Relaxed surfaces of HfNi2 (Fd-3m)

Miller indices refer to the conventional cell with roughly a = 6.9 Å. A slab's termination, or an adsorbate's site, needn't be the most stable one. Unless it was free, the lattice is the bulk crystal's, which may come from another functional.

A (111) slab with Hf2Ni beyond the crystal's formula (8 Hf and 13 Ni atoms), relaxed in r2SCAN:
21
Lattice="4.8539 0 0 -2.427 4.2036 0 0 0 26.8897" pbc="T T F"
Hf 2.647 1.274 6.98
Ni 0.221 1.318 7.68
Ni 1.397 3.353 7.68
Hf -1.126 3.452 8.913
Ni 3.558 0.748 9.473
Hf 1.273 2.068 10.004
Ni -2.422 4.201 11.445
Ni -1.203 2.099 11.478
Ni 0.008 4.196 11.478
Hf 1.213 2.102 12.961
Ni -1.213 3.503 13.445
Hf 3.641 0.701 13.929
Ni 1.203 0.703 15.412
Ni -0.005 2.805 15.445
Ni 2.419 2.81 15.412
Hf 3.581 0.735 16.885
Ni 1.296 2.054 17.417
Hf -1.301 3.554 17.977
Ni -0.221 1.485 19.209
Ni 1.03 3.653 19.209
Hf 2.207 1.528 19.909

A (111) slab (14 Hf and 28 Ni atoms), relaxed in r2SCAN:
42
Lattice="4.8539 0 0 0 8.4073 0 0 0 27.8805" pbc="T T F"
Hf 1.213 0.824 7.762
Ni 3.64 2.051 8.024
Ni 3.64 4.803 7.986
Ni 1.213 6.487 7.963
Hf 1.213 3.842 8.326
Hf 3.64 7.372 8.405
Ni 2.435 1.401 9.988
Ni 4.846 1.401 9.988
Ni 3.64 3.471 10.033
Ni 2.428 5.6 10.012
Ni 4.853 5.6 10.012
Ni 1.213 7.709 9.989
Hf 1.213 3.446 11.346
Hf 3.64 7.772 11.411
Ni 1.213 0.689 11.97
Ni 3.64 4.911 11.974
Hf 1.213 6.279 12.406
Hf 3.64 2.137 12.514
Ni 0 0 13.94
Ni 2.427 0 13.94
Ni 1.213 2.104 13.934
Ni 0 4.204 13.94
Ni 2.427 4.204 13.94
Ni 3.64 6.303 13.947
Hf 1.213 6.271 15.366
Hf 3.64 2.128 15.474
Ni 1.213 3.496 15.906
Ni 3.64 7.718 15.91
Hf 1.213 0.636 16.47
Hf 3.64 4.961 16.535
Ni 1.213 4.936 17.848
Ni 3.64 0.698 17.892
Ni 0.001 2.807 17.869
Ni 2.426 2.807 17.869
Ni 0.008 7.007 17.892
Ni 2.419 7.007 17.892
Hf 1.213 1.035 19.475
Hf 3.64 4.565 19.554
Ni 3.64 1.92 19.918
Ni 1.213 3.604 19.895
Ni 1.213 6.356 19.857
Hf 3.64 7.583 20.118

A (111) slab with Hf beyond the crystal's formula (14 Hf and 26 Ni atoms), relaxed in r2SCAN:
40
Lattice="4.8539 0 0 0 8.4073 0 0 0 27.8805" pbc="T T F"
Hf 1.213 0.83 7.783
Ni 3.64 1.804 8.043
Ni 1.213 6.599 8.047
Hf 1.213 3.977 8.36
Hf 3.64 7.368 8.36
Ni 3.64 3.486 9.881
Ni 2.438 1.402 10.04
Ni 4.843 1.402 10.04
Ni 2.433 5.605 9.985
Ni 4.848 5.605 9.985
Ni 1.213 7.722 10.096
Hf 1.213 3.449 11.296
Hf 3.64 7.766 11.396
Ni 3.64 4.856 11.937
Ni 1.213 0.737 12.016
Hf 1.213 6.264 12.421
Hf 3.64 2.149 12.501
Ni 0 0 13.94
Ni 2.427 0 13.94
Ni 0 4.204 13.94
Ni 2.427 4.204 13.94
Ni 3.64 6.303 13.884
Ni 1.213 2.105 13.996
Hf 1.213 6.258 15.379
Hf 3.64 2.143 15.459
Ni 1.213 3.551 15.943
Ni 3.64 7.67 15.865
Hf 1.213 0.642 16.484
Hf 3.64 4.959 16.585
Ni 3.64 0.685 17.784
Ni 0.011 7.005 17.84
Ni 2.416 7.005 17.84
Ni 0.006 2.803 17.895
Ni 2.421 2.803 17.895
Ni 1.213 4.921 18
Hf 1.213 1.039 19.52
Hf 3.64 4.43 19.52
Ni 3.64 1.808 19.834
Ni 1.213 6.604 19.838
Hf 3.64 7.577 20.098

A (111) slab with Ni3 beyond the crystal's formula (6 Hf and 15 Ni atoms), relaxed in r2SCAN:
21
Lattice="4.8539 0 0 -2.427 4.2036 0 0 0 26.8897" pbc="T T F"
Ni 0.023 1.415 7.685
Ni 2.404 1.415 7.685
Ni 1.213 3.476 7.685
Hf -1.213 3.503 8.758
Ni 3.64 0.701 9.53
Hf 1.213 2.102 9.994
Ni -1.213 2.105 11.472
Ni -2.425 4.202 11.472
Ni -0.002 4.202 11.472
Hf 1.213 2.102 12.975
Ni -1.213 3.503 13.445
Hf 3.64 0.701 13.914
Ni 1.213 0.698 15.417
Ni -0.002 2.804 15.417
Ni 2.429 2.804 15.417
Hf 3.64 0.701 16.895
Ni 1.213 2.102 17.36
Hf -1.213 3.503 18.132
Ni -0.023 1.388 19.204
Ni 2.45 1.388 19.204
Ni 1.213 3.53 19.204

A (111) slab with Ni2 beyond the crystal's formula (10 Hf and 22 Ni atoms), relaxed in r2SCAN:
32
Lattice="4.8539 0 0 0 8.4073 0 0 0 25.8989" pbc="T T F"
Hf 3.64 4.978 7.764
Ni 1.213 4.932 8.913
Ni 3.64 0.675 9.114
Ni 2.438 2.949 9.117
Ni 4.843 2.949 9.117
Ni 2.477 6.955 9.076
Ni 4.804 6.955 9.076
Hf 1.213 0.707 10.05
Hf 3.64 4.935 10.612
Ni 3.64 2.113 10.984
Ni 1.213 6.254 10.965
Hf 3.64 7.821 11.439
Hf 1.213 3.406 11.48
Ni 0 1.401 12.949
Ni 2.427 1.401 12.949
Ni 0 5.605 12.949
Ni 2.427 5.605 12.949
Ni 1.213 7.721 12.897
Ni 3.64 3.488 13.002
Hf 3.64 7.804 14.419
Hf 1.213 3.389 14.46
Ni 1.213 0.69 14.915
Ni 3.64 4.956 14.934
Hf 1.213 6.275 15.287
Hf 3.64 2.096 15.849
Ni 1.213 2.128 16.785
Ni 0.05 4.255 16.822
Ni 2.377 4.255 16.822
Ni 0.011 8.26 16.782
Ni 2.416 8.26 16.782
Ni 3.64 6.278 16.986
Hf 1.213 6.232 18.135

A (111) slab with Hf2Ni beyond the crystal's formula (8 Hf and 13 Ni atoms), relaxed in r2SCAN:
21
Lattice="4.8539 0 0 -2.427 4.2036 0 0 0 27.8805" pbc="T T F"
Hf 3.64 0.701 7.592
Ni 1.213 2.102 7.943
Hf -1.213 3.503 8.587
Ni -0.005 1.399 9.946
Ni 2.432 1.399 9.946
Ni 1.213 3.508 9.946
Hf -1.213 3.503 11.505
Ni 3.64 0.701 11.944
Hf 1.213 2.102 12.459
Ni 0 0 13.94
Ni 2.427 0 13.94
Ni -1.213 2.102 13.94
Hf 1.213 2.102 15.422
Ni -1.213 3.503 15.937
Hf 3.64 0.701 16.375
Ni 1.213 0.695 17.934
Ni -0.005 2.805 17.934
Ni 2.432 2.805 17.934
Hf 3.64 0.701 19.293
Ni 1.213 2.102 19.937
Hf -1.213 3.503 20.289

A (111) slab with HfNi beyond the crystal's formula (8 Hf and 15 Ni atoms), relaxed in r2SCAN:
23
Lattice="4.8539 0 0 -2.427 4.2036 0 0 0 29.8621" pbc="T T F"
Hf 3.64 0.701 7.745
Ni 1.213 0.691 8.966
Ni -0.008 2.807 8.966
Ni 2.435 2.807 8.966
Hf 3.64 0.701 10.559
Ni 1.213 2.102 10.949
Hf -1.213 3.503 11.437
Ni 0.005 1.404 12.952
Ni 2.421 1.404 12.952
Ni 1.213 3.497 12.952
Hf -1.213 3.503 14.404
Ni 3.64 0.701 14.931
Hf 1.213 2.102 15.458
Ni -1.213 2.108 16.91
Ni -2.421 4.2 16.91
Ni -0.005 4.2 16.91
Hf 1.213 2.102 18.425
Ni -1.213 3.503 18.913
Hf 3.64 0.701 19.303
Ni 1.213 0.71 20.896
Ni 0.008 2.798 20.896
Ni 2.419 2.798 20.896
Hf 3.64 0.701 22.118

A (111) slab with Hf2 beyond the crystal's formula (14 Hf and 24 Ni atoms), relaxed in r2SCAN:
38
Lattice="4.8539 0 0 0 8.4073 0 0 0 26.8897" pbc="T T F"
Hf 3.64 5.283 7.294
Ni 1.213 6.163 7.54
Hf 3.64 8.199 7.99
Hf 1.213 3.408 8.115
Ni 3.64 3.507 9.281
Ni 1.213 7.729 9.443
Ni 0.017 1.446 9.516
Ni 2.409 1.446 9.516
Ni 0.009 5.619 9.529
Ni 2.418 5.619 9.529
Hf 3.64 7.638 10.862
Hf 1.213 3.622 11.028
Ni 1.213 0.699 11.468
Ni 3.64 4.844 11.461
Hf 3.64 2.06 11.883
Hf 1.213 6.398 12.042
Ni 0 0 13.445
Ni 2.427 0 13.445
Ni 0 4.204 13.445
Ni 2.427 4.204 13.445
Ni 3.64 6.303 13.429
Ni 1.213 2.104 13.46
Hf 3.64 2.009 14.848
Hf 1.213 6.348 15.007
Ni 1.213 3.563 15.428
Ni 3.64 7.709 15.422
Hf 3.64 4.785 15.862
Hf 1.213 0.769 16.028
Ni 3.64 0.678 17.446
Ni 2.436 2.788 17.36
Ni 4.845 2.788 17.36
Ni 2.444 6.961 17.374
Ni 4.836 6.961 17.374
Ni 1.213 4.9 17.609
Hf 3.64 4.999 18.775
Hf 1.213 0.208 18.9
Ni 3.64 2.244 19.349
Hf 1.213 3.125 19.596
